Relaxed structures: Ibam SiSe2(110) on I41/amd TaBO4(110)

3 cells of SiSe2(110) on 4 of TaBO4(110), with [1-1-3] along [1-1-1]; the film is strained by +0.0% and −3.4% in the plane and +0.9% along its normal. The learned potential PET-MAD placed the film on the substrate, for up to three pairs of terminations. DFT then relaxed up to 6 Å on each side of the interface, with the rest of the substrate held and the rest of the film rigid, and the same atoms of each slab alone.

The interface (32 B, 128 O, 48 Se, 24 Si and 32 Ta atoms), relaxed in r2SCAN+rVV10:
264
Lattice="10.3469 0 0 -4.5286 9.3033 0 0 0 51.84" pbc="T T F"
O 3.895 1.042 6.542
O 9.069 1.042 6.542
O -0.968 3.603 6.531
O 4.205 3.603 6.531
O 1.631 5.694 6.542
O 6.804 5.694 6.542
O -3.233 8.255 6.531
O 1.941 8.255 6.531
B -1.131 2.325 7.269
B 4.042 2.325 7.269
B -3.395 6.976 7.269
B 1.778 6.976 7.269
Ta 2.587 0 7.525
Ta 7.76 0 7.525
Ta 0.322 4.652 7.525
Ta 5.496 4.652 7.525
O 2.8 2.049 8.156
O 7.974 2.049 8.156
O 0.099 2.61 8.17
O 5.273 2.61 8.17
O 0.536 6.701 8.156
O 5.709 6.701 8.156
O -2.165 7.262 8.17
O 3.008 7.262 8.17
O 1.189 0.375 8.867
O 6.362 0.375 8.867
O 1.716 4.28 8.873
O 6.889 4.28 8.873
O -1.075 5.027 8.867
O 4.098 5.027 8.867
O -0.548 8.931 8.873
O 4.625 8.931 8.873
Ta 1.455 2.327 9.622
Ta 6.629 2.327 9.622
Ta -0.809 6.979 9.622
Ta 4.364 6.979 9.622
B -0.001 0.002 9.658
B 5.173 0.002 9.658
B -2.265 4.653 9.658
B 2.908 4.653 9.658
O -0.147 1.224 10.43
O 5.026 1.224 10.43
O 3.062 3.428 10.424
O 8.235 3.428 10.424
O -2.412 5.875 10.43
O 2.762 5.875 10.43
O 0.797 8.079 10.424
O 5.971 8.079 10.424
O 2.436 1.226 11.036
O 7.61 1.226 11.036
O 0.475 3.426 11.038
O 5.648 3.426 11.038
O 0.172 5.877 11.036
O 5.345 5.877 11.036
O -1.79 8.077 11.038
O 3.384 8.077 11.038
B 2.587 0 11.823
B 7.76 0 11.823
Ta -1.132 2.326 11.823
Ta 4.041 2.326 11.823
B 0.322 4.652 11.823
B 5.496 4.652 11.823
Ta -3.396 6.977 11.823
Ta 1.777 6.977 11.823
O 3.762 0.398 12.609
O 8.935 0.398 12.609
O -0.853 4.253 12.609
O 4.321 4.253 12.609
O 1.498 5.05 12.609
O 6.671 5.05 12.609
O -3.117 8.905 12.609
O 2.056 8.905 12.609
O 0.279 1.927 13.231
O 5.453 1.927 13.231
O 2.63 2.724 13.231
O 7.803 2.724 13.231
O -1.985 6.579 13.231
O 3.188 6.579 13.231
O 0.366 7.376 13.231
O 5.539 7.376 13.231
Ta 0 0 14.016
Ta 5.173 0 14.016
B 1.455 2.326 14.016
B 6.628 2.326 14.016
Ta -2.264 4.652 14.016
Ta 2.909 4.652 14.016
B -0.81 6.977 14.016
B 4.364 6.977 14.016
O 1.611 1.095 14.802
O 6.784 1.095 14.802
O 1.298 3.557 14.802
O 6.472 3.557 14.802
O -0.653 5.746 14.802
O 4.52 5.746 14.802
O -0.966 8.209 14.802
O 4.207 8.209 14.802
O 4.198 1.095 15.424
O 9.371 1.095 15.424
O -1.288 3.557 15.424
O 3.885 3.557 15.424
O 1.933 5.746 15.424
O 7.107 5.746 15.424
O -3.553 8.209 15.424
O 1.621 8.209 15.424
Ta 2.587 0 16.21
Ta 7.76 0 16.21
B -1.132 2.326 16.21
B 4.041 2.326 16.21
Ta 0.322 4.652 16.21
Ta 5.496 4.652 16.21
B -3.396 6.977 16.21
B 1.777 6.977 16.21
O 2.866 1.927 16.995
O 8.04 1.927 16.995
O 0.043 2.724 16.995
O 5.217 2.724 16.995
O 0.602 6.579 16.995
O 5.775 6.579 16.995
O -2.221 7.376 16.995
O 2.952 7.376 16.995
O 1.175 0.398 17.617
O 6.349 0.398 17.617
O 1.734 4.253 17.617
O 6.907 4.253 17.617
O -1.089 5.05 17.617
O 4.085 5.05 17.617
O -0.53 8.905 17.617
O 4.643 8.905 17.617
B 0 0 18.403
B 5.173 0 18.403
Ta 1.455 2.326 18.403
Ta 6.628 2.326 18.403
B -2.264 4.652 18.403
B 2.909 4.652 18.403
Ta -0.81 6.977 18.403
Ta 4.364 6.977 18.403
O -0.151 1.229 19.189
O 5.022 1.228 19.194
O 3.061 3.423 19.194
O 8.235 3.424 19.191
O -2.417 5.88 19.194
O 2.757 5.879 19.191
O 0.796 8.074 19.189
O 5.97 8.076 19.194
O 2.433 1.226 19.81
O 7.607 1.226 19.8
O 0.477 3.425 19.805
O 5.651 3.424 19.812
O 0.168 5.877 19.805
O 5.34 5.88 19.812
O -1.79 8.077 19.809
O 3.385 8.077 19.799
B 2.586 0 20.578
B 7.76 0 20.566
Ta -1.13 2.325 20.6
Ta 4.041 2.324 20.611
B 0.322 4.651 20.573
B 5.495 4.652 20.577
Ta -3.397 6.98 20.611
Ta 1.775 6.976 20.6
O 8.953 0.384 21.349
O 2.039 8.918 21.348
O 3.778 0.38 21.365
O -0.865 4.27 21.361
O 4.308 4.267 21.367
O 1.51 5.032 21.361
O 6.683 5.036 21.367
O -3.134 8.923 21.366
O 0.214 2.033 22.072
O 5.384 2.032 22.089
O 2.692 2.614 22.074
O 7.863 2.622 22.052
O -2.047 6.688 22.073
O 3.128 6.679 22.051
O 0.431 7.268 22.072
O 5.608 7.271 22.09
Ta 10.338 0.003 22.712
Ta -2.264 4.65 22.706
Ta 2.908 4.652 22.707
Ta 0.653 9.299 22.708
B 6.648 2.315 22.95
B 4.343 6.987 22.948
B 1.453 2.322 22.963
B -0.809 6.98 22.963
O 6.544 1.016 23.648
O 4.444 8.285 23.647
O 1.305 1.042 23.692
O 1.597 3.607 23.688
O 6.789 3.598 23.69
O -0.955 5.694 23.689
O 4.204 5.705 23.689
O -0.661 8.261 23.69
Se 5.153 1.581 26.288
Se 5.792 7.612 26.284
Se 0.321 4.632 26.398
Se 8.751 1.561 27.513
Se 3.799 4.683 27.744
Se -1.143 7.803 27.749
Si 6.597 0.901 27.913
Si 4.57 8.639 27.911
Si 4.113 2.453 28.108
Si 1.649 4.026 28.142
Si -0.796 5.581 28.137
Si -3.285 7.109 28.099
Se 2.401 7.956 28.132
Se 1.969 1.793 28.499
Se 7.402 4.888 28.475
Se 5.555 1.79 29.749
Se 5.821 8.089 29.748
Se 0.548 4.998 29.888
Se 8.859 1.747 31.471
Se 3.901 4.848 31.471
Se -1.058 7.949 31.471
Se 2.046 1.869 32.74
Se 7.434 4.97 32.74
Se 2.476 8.071 32.74
Si -0.091 1.229 33.199
Si 7.782 2.768 33.203
Si 5.297 4.33 33.199
Si 2.823 5.869 33.203
Si 0.339 7.431 33.199
Si -2.135 8.97 33.203
Se 5.645 2.132 33.67
Se 0.687 5.233 33.67
Se 6.075 8.334 33.67
Se 9.176 2.247 34.932
Se 4.218 5.348 34.932
Se -0.741 8.449 34.932
Se 2.273 2.246 36.613
Se 7.662 5.347 36.613
Se 2.703 8.448 36.613
Se 5.807 2.368 37.882
Se 0.848 5.469 37.882
Se -4.11 8.57 37.882
Si 6.154 0.166 38.346
Si 3.67 1.728 38.341
Si 1.196 3.267 38.346
Si -1.289 4.83 38.341
Si 6.584 6.368 38.346
Si 4.1 7.931 38.341
Se -0.94 2.631 38.812
Se 4.448 5.732 38.812
Se -0.511 8.833 38.812
Se 2.591 2.746 40.075
Se -2.368 5.847 40.075
Se 3.021 8.948 40.075
Se 5.975 2.661 41.787
Se 1.017 5.762 41.787
Se -3.941 8.863 41.787
Se -0.886 2.719 43.234
Se 4.502 5.82 43.234
Se -0.456 8.921 43.234
Si 9.794 0.484 43.532
Si 7.307 2.035 43.528
Si 4.836 3.585 43.532
Si 2.348 5.136 43.528
Si -0.123 6.686 43.532
Si -2.61 8.237 43.528
Se 2.682 2.908 43.864
Se -2.276 6.009 43.864
Se 3.112 9.11 43.864
Se 6.169 2.964 45.267
Se 1.21 6.065 45.267
Se -3.748 9.166 45.267

The strained slab of Ibam SiSe2(110) alone (48 Se and 24 Si atoms), relaxed in r2SCAN+rVV10:
72
Lattice="10.3469 0 0 -4.5286 9.3033 0 0 0 32" pbc="T T F"
Se 5.289 1.549 6.51
Se 0.331 4.65 6.511
Se 5.719 7.752 6.513
Se 8.777 1.611 7.909
Se 3.819 4.712 7.908
Se -1.14 7.813 7.91
Si 6.624 0.936 8.248
Si 4.154 2.48 8.248
Si 1.666 4.037 8.249
Si -0.804 5.582 8.249
Si -3.293 7.139 8.25
Si 4.583 8.683 8.25
Se 1.998 1.8 8.554
Se 7.386 4.902 8.556
Se 2.427 8.003 8.555
Se 5.486 1.864 9.996
Se 0.528 4.965 9.997
Se 5.916 8.066 9.998
Se 8.853 1.763 11.701
Se 3.894 4.864 11.701
Se -1.064 7.965 11.701
Se 2.039 1.886 12.97
Se 7.428 4.987 12.97
Se 2.469 8.088 12.97
Si -0.098 1.246 13.428
Si 7.775 2.785 13.433
Si 5.291 4.347 13.428
Si 2.817 5.886 13.433
Si 0.332 7.448 13.428
Si -2.142 8.987 13.433
Se 5.639 2.149 13.9
Se 0.68 5.25 13.9
Se 6.069 8.351 13.9
Se 9.17 2.263 15.162
Se 4.212 5.364 15.162
Se -0.747 8.466 15.162
Se 2.267 2.262 16.843
Se 7.655 5.363 16.843
Se 2.697 8.464 16.843
Se 5.8 2.385 18.112
Se 0.842 5.486 18.112
Se -4.117 8.587 18.112
Si 6.148 0.183 18.576
Si 3.663 1.745 18.571
Si 1.189 3.284 18.576
Si -1.295 4.846 18.571
Si 6.578 6.385 18.576
Si 4.093 7.947 18.571
Se -0.947 2.648 19.042
Se 4.441 5.749 19.042
Se -0.517 8.85 19.042
Se 2.584 2.763 20.304
Se -2.374 5.864 20.304
Se 3.014 8.965 20.304
Se 5.969 2.677 22.017
Se 1.011 5.778 22.017
Se -3.948 8.88 22.017
Se -0.893 2.735 23.464
Se 4.496 5.836 23.464
Se -0.463 8.938 23.464
Si 9.788 0.5 23.762
Si 7.3 2.051 23.758
Si 4.829 3.602 23.762
Si 2.342 5.152 23.758
Si -0.129 6.703 23.762
Si -2.617 8.254 23.758
Se 2.676 2.925 24.094
Se -2.282 6.026 24.094
Se 3.106 9.127 24.094
Se 6.162 2.981 25.497
Se 1.204 6.082 25.497
Se -3.755 9.183 25.497
